Relaxed surfaces of SiCo3 (Cmmm)

Miller indices refer to the conventional cell with roughly a = 3.9 Å, b = 35.1 Å, c = 5.6 Å. A slab's termination, or an adsorbate's site, needn't be the most stable one. Unless it was free, the lattice is the bulk crystal's, which may come from another functional.

A (010) slab with N added as an adsorbate (54 Co, 1 N and 18 Si atoms, net moment 76.9 μB), relaxed in r2SCAN with the first 40 atoms held:
73
Lattice="3.8793 5.6373 0 -3.8793 5.6373 0 0 0 29.629" pbc="T T F"
Si 0 2.819 5.666
Si 0 8.456 5.666
Co -1.94 4.127 5.825
Co 1.94 4.127 5.825
Co -1.94 7.147 5.825
Co 1.94 7.147 5.825
Co 0 0 5.852
Co 0 5.637 5.852
Co -1.94 5.637 7.582
Co 1.94 5.637 7.582
Co 0 1.466 7.722
Co 0 4.171 7.722
Co 0 7.104 7.722
Co 0 9.808 7.722
Si -1.94 2.819 7.774
Si 1.94 2.819 7.774
Si 0 0 9.653
Co 0 2.819 9.688
Co -1.94 4.25 9.652
Co 1.94 4.25 9.652
Si 0 5.637 9.653
Co -1.94 7.025 9.652
Co 1.94 7.025 9.652
Co 0 8.456 9.688
Co 0 1.409 11.615
Si -1.94 2.819 11.595
Si 1.94 2.819 11.595
Co 0 4.228 11.615
Co -1.94 5.637 11.624
Co 1.94 5.637 11.624
Co 0 7.046 11.615
Co 0 9.866 11.615
Si 0 0 13.565
Co 0 2.819 13.565
Co -1.94 4.216 13.565
Co 1.94 4.216 13.565
Si 0 5.637 13.565
Co -1.94 7.058 13.565
Co 1.94 7.058 13.565
Co 0 8.456 13.565
Co -0.004 1.41 15.508
Co 0 4.227 15.508
Co -1.94 5.64 15.492
Co 1.94 5.635 15.492
Co 0.004 7.047 15.508
Si 1.94 8.448 15.548
Co 0 9.865 15.508
Si 1.94 2.827 15.558
Co -0.002 2.819 17.463
Co -1.94 4.247 17.452
Co 1.94 4.268 17.482
Si 0.008 5.638 17.459
Si 3.872 5.638 17.459
Co -1.94 7.03 17.454
Co 1.94 7.004 17.481
Co 0.002 8.456 17.463
Si 1.94 2.826 19.308
Si 1.94 8.448 19.306
Co -0.002 1.442 19.439
Co 0.001 4.196 19.439
Co -1.94 5.638 19.422
Co 0.002 7.08 19.439
Co -0.001 9.833 19.439
Co 1.94 5.636 19.568
Co -1.94 4.261 21.266
Co -1.94 7.013 21.267
Co 1.94 7.389 21.349
Co 1.94 3.884 21.351
Co 0.069 5.637 21.361
Co 3.811 5.637 21.361
Si 0 2.819 21.504
Si 0 8.456 21.504
N 1.94 5.637 21.664

A (010) slab with N added as an adsorbate (54 Co, 1 N and 18 Si atoms, net moment 77.6 μB), relaxed in r2SCAN with the first 40 atoms held:
73
Lattice="3.8793 5.6373 0 -3.8793 5.6373 0 0 0 29.629" pbc="T T F"
Si 0 2.819 5.666
Si 0 8.456 5.666
Co -1.94 4.127 5.825
Co 1.94 4.127 5.825
Co -1.94 7.147 5.825
Co 1.94 7.147 5.825
Co 0 0 5.852
Co 0 5.637 5.852
Co -1.94 5.637 7.582
Co 1.94 5.637 7.582
Co 0 1.466 7.722
Co 0 4.171 7.722
Co 0 7.104 7.722
Co 0 9.808 7.722
Si -1.94 2.819 7.774
Si 1.94 2.819 7.774
Si 0 0 9.653
Co 0 2.819 9.688
Co -1.94 4.25 9.652
Co 1.94 4.25 9.652
Si 0 5.637 9.653
Co -1.94 7.025 9.652
Co 1.94 7.025 9.652
Co 0 8.456 9.688
Co 0 1.409 11.615
Si -1.94 2.819 11.595
Si 1.94 2.819 11.595
Co 0 4.228 11.615
Co -1.94 5.637 11.624
Co 1.94 5.637 11.624
Co 0 7.046 11.615
Co 0 9.866 11.615
Si 0 0 13.565
Co 0 2.819 13.565
Co -1.94 4.216 13.565
Co 1.94 4.216 13.565
Si 0 5.637 13.565
Co -1.94 7.058 13.565
Co 1.94 7.058 13.565
Co 0 8.456 13.565
Co -0.01 1.413 15.518
Si -1.936 2.826 15.532
Co -0.012 4.224 15.518
Co -1.951 5.637 15.499
Co 1.928 5.637 15.501
Co -0.012 7.051 15.518
Si -1.936 8.449 15.532
Co -0.01 9.861 15.518
Co -0.014 2.816 17.463
Co 1.927 4.235 17.462
Co -1.952 4.26 17.49
Si -0.019 5.637 17.464
Si 3.872 5.637 17.465
Co -1.952 7.015 17.49
Co 1.927 7.039 17.462
Co -0.014 8.459 17.463
Si 1.908 2.812 19.342
Si 1.908 8.463 19.342
Co -0.02 1.447 19.434
Co -0.025 4.185 19.432
Co 1.918 5.637 19.44
Co -0.025 7.089 19.432
Co -0.02 9.828 19.434
Co -1.959 5.637 19.58
Co 1.938 4.259 21.275
Co 1.938 7.016 21.275
Co -1.94 3.886 21.37
Co -3.814 5.637 21.366
Co -0.069 5.637 21.355
Co -1.94 7.388 21.37
Si -0.002 2.816 21.519
Si -0.002 8.458 21.519
N -1.942 5.637 21.667

A (010) slab with O added as an adsorbate (54 Co, 1 O and 18 Si atoms, net moment 79.7 μB), relaxed in r2SCAN with the first 40 atoms held:
73
Lattice="3.8793 5.6373 0 -3.8793 5.6373 0 0 0 29.629" pbc="T T F"
Si 0 2.819 5.666
Si 0 8.456 5.666
Co -1.94 4.127 5.825
Co 1.94 4.127 5.825
Co -1.94 7.147 5.825
Co 1.94 7.147 5.825
Co 0 0 5.852
Co 0 5.637 5.852
Co -1.94 5.637 7.582
Co 1.94 5.637 7.582
Co 0 1.466 7.722
Co 0 4.171 7.722
Co 0 7.104 7.722
Co 0 9.808 7.722
Si -1.94 2.819 7.774
Si 1.94 2.819 7.774
Si 0 0 9.653
Co 0 2.819 9.688
Co -1.94 4.25 9.652
Co 1.94 4.25 9.652
Si 0 5.637 9.653
Co -1.94 7.025 9.652
Co 1.94 7.025 9.652
Co 0 8.456 9.688
Co 0 1.409 11.615
Si -1.94 2.819 11.595
Si 1.94 2.819 11.595
Co 0 4.228 11.615
Co -1.94 5.637 11.624
Co 1.94 5.637 11.624
Co 0 7.046 11.615
Co 0 9.866 11.615
Si 0 0 13.565
Co 0 2.819 13.565
Co -1.94 4.216 13.565
Co 1.94 4.216 13.565
Si 0 5.637 13.565
Co -1.94 7.058 13.565
Co 1.94 7.058 13.565
Co 0 8.456 13.565
Co 0.008 1.41 15.516
Si 1.932 2.819 15.538
Co 0.008 4.227 15.516
Co -1.932 5.637 15.497
Co 1.947 5.638 15.497
Co 0.006 7.043 15.513
Si 1.932 8.456 15.531
Co 0.006 9.869 15.513
Co 0.007 8.456 17.431
Co 0.015 2.819 17.451
Co -1.931 4.246 17.469
Co 1.945 4.26 17.478
Si -3.871 5.645 17.486
Si 0.009 5.63 17.486
Co -1.934 7.015 17.478
Co 1.949 7.029 17.469
Si -1.921 2.819 19.331
Si -1.907 8.456 19.324
Co 0.017 7.103 19.403
Co 0.017 9.809 19.403
Co 0.004 1.494 19.454
Co 0.004 4.144 19.454
Co -1.926 5.605 19.526
Co 1.953 5.67 19.526
Co 1.976 4.165 21.264
Co -3.869 5.63 21.256
Co 0.01 5.645 21.256
Co -1.903 7.109 21.264
Co -2.008 4.142 21.361
Co 1.871 7.133 21.361
Si -0.091 8.456 21.418
Si 0.208 2.819 21.486
O -1.07 2.819 22.514

A (010) slab with O added as an adsorbate (54 Co, 1 O and 18 Si atoms, net moment 80.1 μB), relaxed in r2SCAN with the first 40 atoms held:
73
Lattice="3.8793 5.6373 0 -3.8793 5.6373 0 0 0 29.629" pbc="T T F"
Si 0 2.819 5.666
Si 0 8.456 5.666
Co -1.94 4.127 5.825
Co 1.94 4.127 5.825
Co -1.94 7.147 5.825
Co 1.94 7.147 5.825
Co 0 0 5.852
Co 0 5.637 5.852
Co -1.94 5.637 7.582
Co 1.94 5.637 7.582
Co 0 1.466 7.722
Co 0 4.171 7.722
Co 0 7.104 7.722
Co 0 9.808 7.722
Si -1.94 2.819 7.774
Si 1.94 2.819 7.774
Si 0 0 9.653
Co 0 2.819 9.688
Co -1.94 4.25 9.652
Co 1.94 4.25 9.652
Si 0 5.637 9.653
Co -1.94 7.025 9.652
Co 1.94 7.025 9.652
Co 0 8.456 9.688
Co 0 1.409 11.615
Si -1.94 2.819 11.595
Si 1.94 2.819 11.595
Co 0 4.228 11.615
Co -1.94 5.637 11.624
Co 1.94 5.637 11.624
Co 0 7.046 11.615
Co 0 9.866 11.615
Si 0 0 13.565
Co 0 2.819 13.565
Co -1.94 4.216 13.565
Co 1.94 4.216 13.565
Si 0 5.637 13.565
Co -1.94 7.058 13.565
Co 1.94 7.058 13.565
Co 0 8.456 13.565
Co 0.011 1.416 15.518
Si 1.934 2.824 15.531
Co 0.007 4.222 15.517
Co -1.93 5.637 15.5
Co 1.948 5.637 15.504
Co 0.007 7.053 15.517
Si 1.934 8.45 15.531
Co 0.011 9.859 15.518
Si 0.001 0 17.456
Co 0.013 2.816 17.465
Co -1.93 4.244 17.471
Co 1.95 4.244 17.486
Si 0.018 5.637 17.454
Co -1.93 7.031 17.471
Co 1.95 7.031 17.486
Co 0.013 8.459 17.465
Si -1.916 2.828 19.34
Si -1.916 8.447 19.34
Co 0.007 1.435 19.445
Co 0.019 4.201 19.44
Co 0.019 7.074 19.44
Co 0.007 9.84 19.445
Co -1.928 5.637 19.466
Co 1.952 5.637 19.5
Co 1.945 3.987 21.328
Co -1.934 4.216 21.259
Co -1.934 7.059 21.259
Co 1.945 7.288 21.328
Si 0.006 2.819 21.45
Co 0.137 5.637 21.398
Co 3.758 5.637 21.4
Si 0.006 8.456 21.45
O 1.947 5.637 22.284

A (010) slab with O added as an adsorbate (54 Co, 1 O and 18 Si atoms, net moment 80.1 μB), relaxed in r2SCAN with the first 40 atoms held:
73
Lattice="3.8793 5.6373 0 -3.8793 5.6373 0 0 0 29.629" pbc="T T F"
Si 0 2.819 5.666
Si 0 8.456 5.666
Co -1.94 4.127 5.825
Co 1.94 4.127 5.825
Co -1.94 7.147 5.825
Co 1.94 7.147 5.825
Co 0 0 5.852
Co 0 5.637 5.852
Co -1.94 5.637 7.582
Co 1.94 5.637 7.582
Co 0 1.466 7.722
Co 0 4.171 7.722
Co 0 7.104 7.722
Co 0 9.808 7.722
Si -1.94 2.819 7.774
Si 1.94 2.819 7.774
Si 0 0 9.653
Co 0 2.819 9.688
Co -1.94 4.25 9.652
Co 1.94 4.25 9.652
Si 0 5.637 9.653
Co -1.94 7.025 9.652
Co 1.94 7.025 9.652
Co 0 8.456 9.688
Co 0 1.409 11.615
Si -1.94 2.819 11.595
Si 1.94 2.819 11.595
Co 0 4.228 11.615
Co -1.94 5.637 11.624
Co 1.94 5.637 11.624
Co 0 7.046 11.615
Co 0 9.866 11.615
Si 0 0 13.565
Co 0 2.819 13.565
Co -1.94 4.216 13.565
Co 1.94 4.216 13.565
Si 0 5.637 13.565
Co -1.94 7.058 13.565
Co 1.94 7.058 13.565
Co 0 8.456 13.565
Co -0.006 1.414 15.513
Si -1.933 2.819 15.533
Co -0.008 4.227 15.52
Co -1.947 5.636 15.499
Co 1.931 5.636 15.501
Co -0.008 7.049 15.516
Si -1.931 8.463 15.532
Co -0.006 9.863 15.514
Co -0.006 2.829 17.453
Co -1.944 4.254 17.482
Co 1.933 4.254 17.488
Si 0.003 5.635 17.475
Si 3.869 5.63 17.458
Co -1.944 7.031 17.461
Co 1.936 7.03 17.467
Co -0.007 8.455 17.453
Si 1.93 8.446 19.35
Co -0.012 1.409 19.362
Si 1.911 2.803 19.35
Co -0.013 4.17 19.438
Co -0.011 7.095 19.42
Co -0.007 9.823 19.415
Co -1.943 5.669 19.513
Co 1.926 5.661 19.557
Co 1.963 4.103 21.26
Co -1.951 4.156 21.259
Co 0.041 5.685 21.308
Co -1.982 7.13 21.33
Co 1.998 7.189 21.332
Si 0.008 8.465 21.443
Co -0.019 11.203 21.35
Si 0.001 3.192 21.755
O -0.01 1.627 22.376

A (010) slab (54 Co and 18 Si atoms, net moment 79.1 μB), relaxed in r2SCAN with the first 40 atoms held:
72
Lattice="3.8793 5.6373 0 -3.8793 5.6373 0 0 0 29.629" pbc="T T F"
Si 0 2.819 5.666
Si 0 8.456 5.666
Co -1.94 4.127 5.825
Co 1.94 4.127 5.825
Co -1.94 7.147 5.825
Co 1.94 7.147 5.825
Co 0 0 5.852
Co 0 5.637 5.852
Co -1.94 5.637 7.582
Co 1.94 5.637 7.582
Co 0 1.466 7.722
Co 0 4.171 7.722
Co 0 7.104 7.722
Co 0 9.808 7.722
Si -1.94 2.819 7.774
Si 1.94 2.819 7.774
Si 0 0 9.653
Co 0 2.819 9.688
Co -1.94 4.25 9.652
Co 1.94 4.25 9.652
Si 0 5.637 9.653
Co -1.94 7.025 9.652
Co 1.94 7.025 9.652
Co 0 8.456 9.688
Co 0 1.409 11.615
Si -1.94 2.819 11.595
Si 1.94 2.819 11.595
Co 0 4.228 11.615
Co -1.94 5.637 11.624
Co 1.94 5.637 11.624
Co 0 7.046 11.615
Co 0 9.866 11.615
Si 0 0 13.565
Co 0 2.819 13.565
Co -1.94 4.216 13.565
Co 1.94 4.216 13.565
Si 0 5.637 13.565
Co -1.94 7.058 13.565
Co 1.94 7.058 13.565
Co 0 8.456 13.565
Co 0.011 1.409 15.507
Co 0.008 4.229 15.507
Co -1.929 5.637 15.49
Co 1.95 5.637 15.495
Co 0.008 7.046 15.507
Co 0.011 9.866 15.507
Si 1.942 2.826 15.552
Si 1.942 8.448 15.552
Co 0.014 2.818 17.446
Co 0.014 8.456 17.446
Co -1.927 4.255 17.462
Co 1.952 4.26 17.477
Si -3.878 5.637 17.464
Si 0.025 5.637 17.464
Co -1.927 7.02 17.462
Co 1.952 7.015 17.477
Si -1.924 2.819 19.317
Si -1.924 8.456 19.317
Co 0.018 1.448 19.421
Co 0.01 4.189 19.421
Co 0.01 7.086 19.421
Co 0.018 9.827 19.421
Co -1.925 5.637 19.466
Co 1.954 5.637 19.57
Co 1.954 4.058 21.287
Co -1.924 4.192 21.264
Co 0.087 5.637 21.32
Co 3.822 5.637 21.321
Co -1.924 7.083 21.264
Co 1.954 7.216 21.287
Si 0.015 2.818 21.453
Si 0.015 8.457 21.453
